Relaxed structures from a DFT study of these cases:
- Al on In's site with added H near the interface of amorphous Al2O3 on amorphous In3GaZn2O8
- Al on In's site near the interface of amorphous Al2O3 on amorphous In3GaZn2O8

They can include metastable forms and reference structures, such as a clean host or a free molecule. Learned potentials proposed many of the starting structures, and made any amorphous part.

A periodic cell (Al52Ga10HIn30O158Zn20, charge +1), relaxed in r2SCAN:
271
Lattice="11 0 0 0 11 0 0 0 26.1985" pbc="T T T"
O 0.337 10.079 0.214
O 7.546 9.476 0.263
In 8.268 3.5 0.394
In 2.555 3.769 0.63
O 5.578 7.16 0.64
Zn 6.905 0.227 0.812
Zn 3.59 0.357 0.764
O 9.203 5.181 1.048
Ga 5.752 5.271 1.035
In 3.491 7.467 1.082
In 9.4 9.128 1.102
O 5.987 3.194 1.172
O 1.334 7.742 1.165
O 3.874 5.225 1.406
In 0.066 6.062 1.388
Zn 0.052 2.434 1.606
O 9.19 2.242 1.749
O 3.284 9.694 1.729
O 3.324 2.057 1.917
Zn 1.349 9.715 1.956
O 1.044 3.987 2.25
O 9.419 7.505 2.436
O 5.866 0.103 2.465
O 0.866 0.802 2.554
O 8.871 10.524 2.62
Zn 8.448 5.721 2.749
In 5.356 2.123 2.817
O 6.499 5.621 2.795
O 3.964 7.298 3.139
Ga 2.351 1.535 3.441
Zn 4.206 5.226 3.38
Ga 10.355 0.112 3.521
In 4.32 9.469 3.545
Zn 8.899 2.718 3.575
O 0.563 6.531 3.614
O 0.26 9.449 3.643
O 7.182 1.969 3.968
O 9.463 4.502 4.051
Ga 10.19 7.749 4.132
Zn 2.323 7.155 4.229
In 7.285 10.699 4.176
O 3.558 0.375 4.259
O 4.747 3.535 4.267
In 0.675 4.465 4.279
O 6.159 8.93 4.284
In 6.43 6.884 4.609
O 10.098 1.491 4.68
O 2.68 5.318 4.732
O 1.808 2.594 4.848
O 8.543 7.108 5.051
O 2.975 8.713 5.213
Zn 1.212 9.484 5.374
O 8.82 10.162 5.639
In 6.344 2.789 5.707
O 6.859 4.932 5.72
O 10.846 8.112 5.909
Zn 4.26 0.432 6.047
O 6.317 0.524 5.997
In 3.335 3.908 6
In 8.963 4.98 6.081
O 0.16 4.833 6.318
O 5.14 6.856 6.279
Zn 1.142 1.625 6.434
In 9.208 1.014 6.548
O 4.413 2.295 6.665
O 8.19 2.921 6.799
O 1.26 10.686 6.842
In 8.881 8.4 6.891
H 1.146 3.914 7.115
Zn 0.393 6.592 7.073
In 3.895 8.219 7.118
Zn 5.905 5.458 7.355
O 1.872 3.298 7.494
O 10.705 1.857 7.649
O 4.314 10.251 7.59
O 9.387 6.395 7.669
O 1.799 7.772 7.855
O 7.16 8.732 8.027
In 6.421 10.754 7.999
O 4.206 4.672 8.089
Ga 0.944 9.495 8.194
O 8.344 0.542 8.424
In 3.978 2.61 8.713
O 10.188 9.141 8.759
O 5.925 1.726 8.902
In 7.761 2.762 8.901
O 6.842 4.811 8.955
In 0.3 2.95 9.271
Zn 8.649 5.593 9.284
O 4.367 8.037 9.252
O 9.415 3.83 9.749
O 3.1 1.08 9.765
Zn 2.293 7.498 9.802
O 1.787 9.633 9.843
In 3.914 10.128 9.825
In 6.548 8.197 9.971
In 4.846 5.186 10.083
In 9.221 0.048 10.22
O 6.029 10.26 10.183
Ga 10.166 8.045 10.319
O 1.867 3.722 10.35
O 8.505 7.207 10.407
O 10.807 1.298 10.506
O 0.53 6.883 10.577
Zn 1.47 0.397 10.681
O 4.612 3.214 10.736
Zn 5.94 1.559 10.912
O 7.925 1.647 10.906
O 3.205 6.294 11.041
O 6.018 6.492 11.172
O 9.852 9.493 11.509
Ga 2.99 2.791 11.607
In 1.412 5.327 11.833
In 9.18 2.909 11.945
O 3.702 9.549 11.977
Zn 7.881 6.382 12.142
O 2.119 1.302 12.289
In 4.473 7.488 12.282
O 10.857 3.954 12.388
O 7.928 4.527 12.582
O 6.24 8.602 12.628
O 5.255 1.234 12.678
Zn 5.472 10.353 12.8
O 2.884 4.125 12.855
O 10.014 1.377 13.313
Ga 9.908 8.961 13.299
O 8.68 7.569 13.487
Ga 0.84 1.441 13.585
In 2.449 9.465 13.639
O 0.614 8.386 13.713
O 0.859 5.684 13.965
O 3.4 7.534 13.992
Al 10.948 4.219 14.121
Ga 5.871 2.048 14.187
O 5.662 3.893 14.227
Al 7.504 4.217 14.271
O 7.694 2.403 14.405
Zn 3.835 4.494 14.387
In 7.111 8.514 14.564
O 1.325 10.962 14.561
O 0.933 2.888 14.715
O 6.32 10.458 14.659
O 9.393 9.922 14.812
Al 0.73 7.093 14.928
O 9.423 4.497 14.976
In 9.127 1.074 15.219
O 7.261 5.706 15.335
O 3.051 9.388 15.709
O 10.188 7.254 15.839
Al 3.628 7.641 15.848
O 5.233 1.58 15.915
O 4.039 5.778 15.905
Al 8.959 5.96 15.923
O 5.608 7.693 15.928
O 1.904 6.882 16.193
Al 6.122 0.067 16.282
O 2.998 3.535 16.27
Al 9.75 8.959 16.304
Al 1.813 10.532 16.265
Al 5.76 5.865 16.387
Al 1.213 2.651 16.479
O 8.061 8.481 16.611
O 10.377 2.072 16.675
Al 2.358 5.2 16.694
O 7.805 0.404 16.783
O 2.041 1.154 16.874
Al 4.529 2.877 16.947
O 0.272 9.728 16.928
O 0.632 4.32 17.027
O 5.728 4.188 17.209
Al 9.769 3.582 17.404
O 5.478 9.857 17.39
O 8.874 5.16 17.502
Al 6.525 8.29 17.483
O 8.028 2.887 17.826
O 3.834 7.763 17.856
O 6.606 6.424 17.957
Al 7.255 4.463 18.106
O 2.574 10.271 18.209
Al 7.897 1.232 18.343
Al 4.07 9.416 18.346
O 4.192 2.045 18.445
O 2.53 5.317 18.445
Al 2.526 1.149 18.708
Al 0.814 9.634 18.669
O 1.413 2.589 18.816
Al 2.692 6.977 18.949
Al 1.095 4.386 19.091
O 6.45 0.623 19.171
O 10.178 3.507 19.194
O 1.309 8.015 19.159
O 6.805 8.572 19.242
O 10.131 9.109 19.273
O 9.31 0.897 19.363
Al 10.869 1.867 19.544
O 0.02 5.767 19.456
O 0.77 0.221 19.562
Al 7.193 6.838 19.684
O 7.48 4.766 19.863
Al 10.645 7.457 19.912
Al 5.053 1.575 19.961
Al 9.413 5.058 19.972
O 8.903 6.831 20.038
O 4.51 9.391 20.14
Al 6.359 10.024 20.29
Al 9.456 10.369 20.266
O 3.333 0.908 20.399
O 3.409 6.807 20.548
O 1.824 4.332 20.9
O 5.911 6.428 20.868
O 5.884 2.872 20.958
O 7.948 10.236 21.078
O 0.415 1.919 21.284
Al 6.11 4.675 21.312
Al 4.802 7.8 21.291
O 5.545 0.4 21.396
Al 0.929 0.205 21.463
Al 3.772 10.514 21.485
Al 2.922 5.522 21.645
O 0.131 7.449 21.627
O 2.059 9.846 21.56
O 9.801 4.658 21.655
O 10.388 10.417 21.744
O 6.139 8.818 21.977
Al 1.359 3.111 22.086
O 4.343 4.604 22.214
Al 6.465 1.721 22.286
Al 1.678 8.17 22.396
Al 0.093 5.775 22.539
O 3.604 8.282 22.588
O 8.137 2.275 22.687
Al 7.537 9.581 22.661
O 7.157 4.856 22.826
O 1.87 6.323 22.811
O 2.748 2.42 23.001
Al 8.773 4.048 22.963
O 0.63 4.06 23.33
O 3.957 10.922 23.308
O 0.985 0.426 23.447
Al 10.427 10.006 23.439
Al 4.119 3.418 23.515
O 8.954 8.905 23.488
O 7.023 0.085 23.598
O 5.564 2.399 23.692
O 9.853 5.912 23.818
Al 2.623 0.87 23.884
O 0.713 8.81 23.873
O 4.978 6.433 24.119
Al 8.457 1.429 24.25
Al 6.529 5.756 24.238
Al 4.116 7.905 24.212
Al 9.231 7.389 24.441
Al 5.387 10.799 24.357
O 9.797 0.315 24.58
O 9.302 3.379 24.599
O 5.359 9.095 24.829
Al 0.027 3.884 24.949
O 7.533 7.105 24.853
O 3.986 3.397 25.302
O 2.789 8.056 25.349
Al 0.496 0.626 25.36
O 2.317 0.651 25.565
Al 5.666 2.598 25.601
O 6.57 4.586 25.575
Al 0.994 8.42 25.632
O 7.434 1.777 25.672
O 5.167 0.765 25.84
O 10.235 7.771 25.843
Al 6.53 8.207 25.83
O 0.415 2.355 25.852
O 0.986 4.975 25.965

A periodic cell (Al52Ga10HIn30O158Zn20, charge +1), relaxed in r2SCAN:
271
Lattice="11 0 0 0 11 0 0 0 26.1985" pbc="T T T"
O 0.331 10.039 0.224
O 7.523 9.447 0.261
In 8.246 3.502 0.394
In 2.549 3.72 0.652
O 5.54 7.135 0.654
Zn 6.923 0.214 0.814
Zn 3.592 0.306 0.779
Ga 5.724 5.242 1.069
O 9.216 5.159 1.062
In 3.461 7.424 1.121
In 9.378 9.073 1.093
O 5.96 3.178 1.165
O 1.304 7.694 1.185
O 3.841 5.192 1.435
In 0.089 5.987 1.467
Zn 0.05 2.42 1.635
O 9.183 2.231 1.721
O 3.264 9.647 1.762
O 3.284 2.014 1.919
Zn 1.325 9.678 1.966
O 1.03 3.97 2.324
O 5.845 0.096 2.442
O 9.427 7.474 2.45
O 0.862 0.772 2.564
O 8.838 10.501 2.571
Zn 8.431 5.724 2.743
In 5.319 2.104 2.802
O 6.503 5.602 2.799
O 3.921 7.223 3.196
Zn 4.091 5.162 3.431
Ga 10.319 0.086 3.481
Ga 2.332 1.521 3.472
Zn 8.861 2.74 3.53
O 0.22 9.422 3.643
In 4.263 9.437 3.595
O 0.543 6.484 3.688
O 7.152 1.976 3.941
O 9.428 4.505 4.082
In 7.254 10.678 4.135
O 4.669 3.499 4.228
Ga 10.163 7.723 4.16
O 6.132 8.908 4.234
O 3.553 0.372 4.295
Zn 2.301 7.094 4.325
In 0.615 4.41 4.391
O 10.018 1.486 4.584
In 6.37 6.875 4.605
O 1.758 2.543 4.904
O 2.622 5.264 4.885
O 8.505 7.116 5.063
O 2.955 8.688 5.245
Zn 1.172 9.442 5.359
In 6.33 2.892 5.625
O 8.811 10.122 5.587
O 6.784 5.003 5.744
O 10.833 8.079 5.939
O 6.358 0.489 5.98
Zn 4.326 0.517 6.058
In 8.91 5.036 6.096
In 3.153 3.808 6.164
O 5.152 6.98 6.348
In 9.108 1.036 6.425
Zn 1.252 1.472 6.508
O 0.09 4.758 6.468
O 4.565 2.393 6.66
O 8.168 2.978 6.742
O 1.345 10.582 6.84
In 8.851 8.425 6.902
Zn 0.378 6.561 7.112
In 3.865 8.301 7.18
Zn 5.765 5.495 7.374
O 10.666 1.743 7.502
O 4.304 10.346 7.65
O 2.159 2.758 7.746
O 9.351 6.462 7.68
O 1.787 7.761 7.934
In 6.434 10.758 7.999
O 4.096 4.734 8.243
O 7.197 8.775 8.169
Ga 0.971 9.491 8.235
O 8.357 0.568 8.354
In 4.052 2.572 8.755
In 7.764 2.792 8.836
In 0.248 3.197 8.776
O 10.21 9.219 8.818
O 5.977 1.716 8.864
O 6.82 4.846 8.92
H 2.283 4.659 9.281
Zn 8.591 5.679 9.274
O 4.316 8.115 9.338
O 9.403 3.909 9.614
O 1.78 9.875 9.839
O 1.564 4.393 9.879
Zn 2.389 7.468 9.85
In 3.898 10.157 9.898
In 9.437 0.131 10.052
O 3.358 1.192 10.181
In 5.008 5.168 10.177
In 6.663 8.334 10.167
O 10.87 1.608 10.346
O 6.009 10.373 10.263
Ga 10.258 8.122 10.391
O 8.607 7.252 10.46
Zn 1.488 0.672 10.635
O 8.041 1.637 10.842
O 4.804 3.216 10.752
O 0.682 7.079 10.763
Zn 6.108 1.427 10.86
O 3.332 6.246 11.115
O 6.121 6.547 11.234
O 9.901 9.613 11.516
In 9.372 2.938 11.742
Ga 3.565 2.346 11.925
In 1.556 5.305 11.859
O 3.718 9.564 12.039
Zn 8.004 6.345 12.153
O 10.965 4.026 12.344
In 4.534 7.521 12.32
O 2.149 1.174 12.407
O 8.015 4.476 12.497
O 6.29 8.715 12.571
O 5.128 1.359 12.688
O 2.973 3.895 12.767
Zn 5.388 10.411 12.839
O 10.038 1.452 13.287
Ga 9.931 9.012 13.278
O 8.698 7.616 13.463
Ga 0.847 1.421 13.636
In 2.403 9.484 13.642
O 0.606 8.365 13.721
O 1.019 5.63 14.02
O 3.399 7.546 13.986
Al 0.001 4.215 14.087
Ga 5.873 2.104 14.24
O 5.678 3.939 14.152
Al 7.558 4.215 14.189
Zn 3.81 4.495 14.337
O 7.678 2.413 14.439
In 7.142 8.578 14.537
O 6.283 10.521 14.626
O 1.236 10.924 14.623
O 0.955 2.888 14.726
O 9.38 9.94 14.801
O 9.455 4.529 14.877
Al 0.752 7.074 14.928
In 9.134 1.094 15.193
O 7.283 5.699 15.273
O 3.056 9.4 15.7
O 10.194 7.243 15.816
Al 3.634 7.65 15.836
O 5.204 1.597 15.923
O 4.042 5.776 15.859
Al 8.974 5.94 15.878
O 5.624 7.699 15.88
O 1.913 6.904 16.214
Al 6.107 0.085 16.28
O 2.994 3.543 16.269
Al 5.778 5.858 16.324
Al 9.759 8.954 16.285
Al 1.807 10.519 16.297
Al 1.215 2.652 16.493
O 8.061 8.505 16.585
O 10.372 2.074 16.661
Al 2.356 5.207 16.683
O 7.792 0.416 16.759
O 2.046 1.153 16.882
O 0.263 9.71 16.948
Al 4.512 2.895 16.966
O 0.629 4.318 17.038
O 5.734 4.189 17.168
Al 9.765 3.562 17.426
O 8.871 5.132 17.446
O 5.471 9.851 17.364
Al 6.526 8.283 17.458
O 8.022 2.875 17.837
O 3.851 7.756 17.846
O 6.616 6.42 17.913
Al 7.254 4.46 18.08
O 2.571 10.259 18.206
Al 7.893 1.216 18.338
Al 4.074 9.41 18.342
O 2.535 5.311 18.438
O 4.189 2.058 18.459
Al 2.522 1.145 18.718
Al 0.809 9.62 18.687
O 1.404 2.583 18.818
Al 2.701 6.972 18.942
Al 1.095 4.383 19.088
O 6.441 0.606 19.157
O 10.168 3.494 19.203
O 1.312 8.001 19.163
O 6.795 8.56 19.221
O 10.134 9.097 19.292
O 9.309 0.88 19.357
O 0.01 5.755 19.449
O 0.772 0.213 19.573
Al 10.865 1.855 19.559
Al 7.185 6.824 19.664
O 7.476 4.768 19.838
Al 10.641 7.443 19.915
Al 5.058 1.568 19.968
Al 9.406 5.047 19.982
O 8.896 6.82 20.029
O 4.503 9.381 20.136
Al 6.352 10.008 20.285
Al 9.452 10.358 20.274
O 3.334 0.9 20.396
O 3.402 6.796 20.548
O 1.812 4.323 20.905
O 5.904 6.415 20.854
O 5.895 2.861 20.963
O 7.94 10.221 21.073
O 0.411 1.909 21.294
Al 6.105 4.664 21.314
Al 4.793 7.785 21.297
O 5.546 0.392 21.39
Al 0.922 0.194 21.485
Al 3.769 10.508 21.484
Al 2.913 5.512 21.647
O 0.122 7.433 21.631
O 2.056 9.835 21.56
O 9.804 4.638 21.654
O 10.378 10.409 21.755
O 6.129 8.805 21.969
Al 1.348 3.105 22.098
O 4.334 4.59 22.21
Al 6.471 1.707 22.302
Al 1.67 8.159 22.401
Al 0.08 5.762 22.545
O 3.592 8.259 22.597
O 8.137 2.279 22.704
Al 7.522 9.573 22.66
O 7.149 4.855 22.83
O 1.857 6.307 22.818
O 2.737 2.411 23.01
Al 8.782 4.076 22.991
O 0.618 4.049 23.349
O 3.955 10.913 23.301
Al 10.41 9.983 23.448
O 0.986 0.414 23.451
Al 4.11 3.409 23.52
O 8.936 8.886 23.483
O 7.005 0.073 23.591
O 5.556 2.394 23.694
O 9.79 5.883 23.792
Al 2.623 0.856 23.893
O 0.706 8.793 23.878
O 4.952 6.405 24.121
Al 6.506 5.74 24.248
Al 4.088 7.876 24.228
Al 8.481 1.447 24.265
Al 9.196 7.368 24.436
Al 5.378 10.774 24.361
O 9.797 0.298 24.59
O 9.311 3.351 24.616
O 5.33 9.071 24.835
O 7.502 7.093 24.86
Al 0.041 3.831 24.976
O 3.973 3.376 25.307
Al 0.502 0.583 25.376
O 2.766 8.015 25.372
O 2.323 0.598 25.571
Al 5.652 2.572 25.601
O 6.562 4.58 25.588
Al 0.972 8.378 25.642
O 7.425 1.765 25.671
O 5.156 0.744 25.839
O 10.213 7.749 25.822
Al 6.494 8.185 25.845
O 0.434 2.312 25.876
O 0.981 4.926 26.001

A periodic cell (Al52Ga10HIn30O158Zn20, charge +1), relaxed in r2SCAN:
271
Lattice="11 0 0 0 11 0 0 0 26.1985" pbc="T T T"
O 0.337 10.086 0.212
O 7.552 9.479 0.259
In 8.269 3.497 0.395
In 2.558 3.769 0.633
O 5.579 7.167 0.635
Zn 6.908 0.231 0.795
Zn 3.594 0.355 0.753
O 9.204 5.184 1.029
Ga 5.753 5.276 1.028
In 3.491 7.468 1.075
In 9.406 9.137 1.098
O 5.997 3.196 1.166
O 1.338 7.751 1.155
O 3.876 5.229 1.4
In 0.059 6.08 1.376
Zn 0.061 2.427 1.608
O 9.198 2.23 1.742
O 3.289 9.697 1.725
O 3.336 2.053 1.909
Zn 1.354 9.716 1.951
O 1.062 3.961 2.269
O 9.423 7.506 2.425
O 5.882 0.101 2.454
O 0.879 0.8 2.571
O 8.887 10.526 2.627
Zn 8.444 5.72 2.733
In 5.372 2.116 2.805
O 6.496 5.626 2.787
O 3.961 7.298 3.134
Ga 2.375 1.53 3.432
Zn 4.213 5.233 3.377
Ga 10.368 0.097 3.54
In 4.324 9.465 3.539
Zn 8.922 2.707 3.568
O 0.576 6.54 3.586
O 0.273 9.44 3.637
O 7.203 1.96 3.962
O 9.444 4.499 4.018
Ga 10.197 7.745 4.123
O 4.749 3.532 4.238
Zn 2.33 7.151 4.234
In 7.295 10.688 4.166
O 3.592 0.386 4.255
In 0.662 4.488 4.277
O 6.164 8.929 4.268
In 6.441 6.888 4.606
O 10.149 1.484 4.707
O 2.687 5.311 4.742
O 1.833 2.585 4.866
O 8.552 7.116 5.04
O 2.981 8.719 5.209
Zn 1.215 9.474 5.38
O 8.849 10.16 5.621
In 6.367 2.816 5.679
O 6.868 4.948 5.715
O 10.856 8.102 5.898
Zn 4.314 0.433 6.037
O 6.37 0.511 6.007
In 3.307 3.843 5.96
In 8.976 4.992 6.068
Zn 0.991 1.607 6.281
O 0.117 4.86 6.264
O 5.151 6.878 6.271
In 9.161 1.012 6.554
O 4.488 2.309 6.634
O 8.178 2.924 6.804
O 1.217 10.695 6.833
In 8.9 8.396 6.886
Zn 0.404 6.57 7.055
In 3.896 8.226 7.118
Zn 5.883 5.461 7.344
O 10.699 1.927 7.572
O 4.322 10.264 7.593
O 2.094 3.227 7.729
O 9.386 6.404 7.678
O 1.799 7.766 7.849
O 7.169 8.719 8.007
In 6.439 10.733 8.01
O 4.193 4.698 8.1
H 2.209 4.091 8.162
Ga 0.936 9.491 8.185
O 8.359 0.543 8.445
In 4.027 2.546 8.691
O 10.187 9.13 8.755
O 5.945 1.692 8.922
In 7.751 2.769 8.904
O 6.83 4.807 8.945
In 0.263 2.944 9.233
O 4.373 8.031 9.242
Zn 8.637 5.592 9.272
O 9.396 3.829 9.761
Zn 2.28 7.508 9.806
O 1.799 9.628 9.825
In 3.934 10.11 9.844
O 3.162 1.066 9.851
In 6.55 8.168 9.943
In 4.832 5.19 10.079
O 6.058 10.224 10.188
In 9.197 0.051 10.262
Ga 10.155 8.043 10.313
O 1.802 3.756 10.35
O 8.497 7.199 10.411
O 10.815 1.276 10.45
O 0.522 6.89 10.589
Zn 1.479 0.39 10.67
O 4.595 3.218 10.716
Zn 5.927 1.576 10.934
O 7.914 1.657 10.925
O 3.192 6.302 11.041
O 6.009 6.489 11.171
O 9.842 9.485 11.517
Ga 2.96 2.79 11.568
In 1.395 5.335 11.847
In 9.161 2.931 11.959
O 3.704 9.539 11.984
Zn 7.867 6.392 12.152
O 2.089 1.314 12.282
In 4.469 7.478 12.292
O 10.832 3.972 12.412
O 7.908 4.538 12.599
O 5.255 1.223 12.691
O 6.231 8.582 12.659
O 2.877 4.119 12.835
Zn 5.479 10.342 12.81
O 10.001 1.372 13.302
Ga 9.903 8.954 13.307
O 8.679 7.562 13.501
Ga 0.826 1.441 13.585
In 2.444 9.461 13.64
O 0.609 8.38 13.718
O 0.869 5.676 13.991
O 3.386 7.53 13.997
Al 10.941 4.221 14.143
Ga 5.867 2.042 14.197
O 5.649 3.886 14.24
Al 7.487 4.218 14.284
O 7.69 2.407 14.412
Zn 3.816 4.479 14.38
In 7.109 8.511 14.579
O 1.318 10.961 14.558
O 0.922 2.882 14.721
O 6.326 10.461 14.667
O 9.39 9.92 14.819
Al 0.728 7.094 14.941
O 9.417 4.495 15.002
In 9.123 1.073 15.219
O 7.252 5.705 15.347
O 3.049 9.39 15.71
O 10.186 7.256 15.849
O 5.231 1.578 15.924
O 4.029 5.776 15.9
Al 8.95 5.968 15.936
Al 3.622 7.641 15.851
O 5.599 7.691 15.935
O 1.9 6.891 16.208
Al 6.123 0.067 16.29
O 2.992 3.534 16.269
Al 9.746 8.96 16.312
Al 1.809 10.533 16.262
Al 5.746 5.864 16.394
Al 1.208 2.649 16.486
O 8.057 8.473 16.619
O 10.371 2.071 16.679
Al 2.353 5.201 16.692
O 7.807 0.403 16.788
O 2.039 1.153 16.873
Al 4.523 2.878 16.95
O 0.27 9.729 16.928
O 0.626 4.324 17.022
O 5.718 4.19 17.217
Al 9.762 3.589 17.396
O 5.475 9.855 17.394
O 8.869 5.169 17.516
Al 6.517 8.287 17.489
O 8.021 2.893 17.821
O 3.832 7.763 17.858
O 6.597 6.424 17.963
Al 7.247 4.467 18.11
O 2.571 10.271 18.211
Al 7.894 1.239 18.344
Al 4.066 9.417 18.347
O 4.184 2.046 18.447
O 2.527 5.316 18.444
Al 2.521 1.149 18.708
Al 0.813 9.636 18.669
O 1.409 2.592 18.807
Al 2.687 6.977 18.947
Al 1.09 4.389 19.089
O 6.446 0.628 19.168
O 10.175 3.512 19.188
O 1.306 8.018 19.161
O 6.802 8.572 19.245
O 10.128 9.113 19.27
O 9.306 0.903 19.364
Al 10.864 1.871 19.54
O 0.018 5.771 19.454
O 0.767 0.225 19.559
Al 7.191 6.84 19.688
O 7.477 4.767 19.867
Al 10.642 7.46 19.912
Al 5.047 1.577 19.962
Al 9.411 5.061 19.967
O 8.9 6.834 20.039
O 4.507 9.393 20.14
Al 6.355 10.028 20.288
Al 9.454 10.373 20.263
O 3.326 0.911 20.401
O 3.407 6.809 20.546
O 1.821 4.335 20.899
O 5.909 6.429 20.87
O 5.88 2.873 20.958
O 7.946 10.239 21.075
O 0.414 1.925 21.28
Al 6.108 4.676 21.311
Al 4.8 7.803 21.289
O 5.542 0.402 21.393
Al 0.927 0.21 21.459
Al 3.768 10.514 21.484
Al 2.921 5.524 21.643
O 0.128 7.453 21.627
O 2.055 9.849 21.556
O 9.803 4.662 21.652
O 10.386 10.423 21.74
O 6.137 8.82 21.976
Al 1.357 3.115 22.085
O 4.341 4.607 22.214
Al 6.466 1.722 22.283
Al 1.676 8.174 22.392
Al 0.092 5.778 22.537
O 3.602 8.289 22.583
O 8.137 2.28 22.68
Al 7.535 9.584 22.658
O 7.158 4.86 22.824
O 1.869 6.327 22.809
O 2.747 2.424 22.999
Al 8.773 4.052 22.958
O 0.632 4.064 23.332
O 3.955 10.924 23.305
O 0.985 0.433 23.442
Al 10.425 10.01 23.434
Al 4.117 3.421 23.513
O 8.953 8.908 23.485
O 7.022 0.091 23.59
O 5.564 2.402 23.688
O 9.853 5.912 23.819
Al 2.622 0.875 23.879
O 0.713 8.817 23.869
O 4.98 6.441 24.113
Al 8.466 1.443 24.244
Al 6.529 5.761 24.235
Al 4.12 7.914 24.206
Al 5.388 10.804 24.35
Al 9.232 7.392 24.438
O 9.798 0.32 24.575
O 9.303 3.375 24.593
O 5.364 9.101 24.825
O 7.535 7.108 24.851
Al 0.026 3.888 24.951
O 3.986 3.399 25.3
O 2.793 8.064 25.342
Al 0.496 0.631 25.354
O 2.317 0.653 25.561
Al 5.668 2.604 25.595
O 6.568 4.589 25.57
Al 0.998 8.429 25.625
O 7.437 1.78 25.665
O 5.17 0.769 25.834
O 10.239 7.776 25.838
Al 6.533 8.213 25.826
O 0.417 2.357 25.852
O 0.984 4.974 25.975
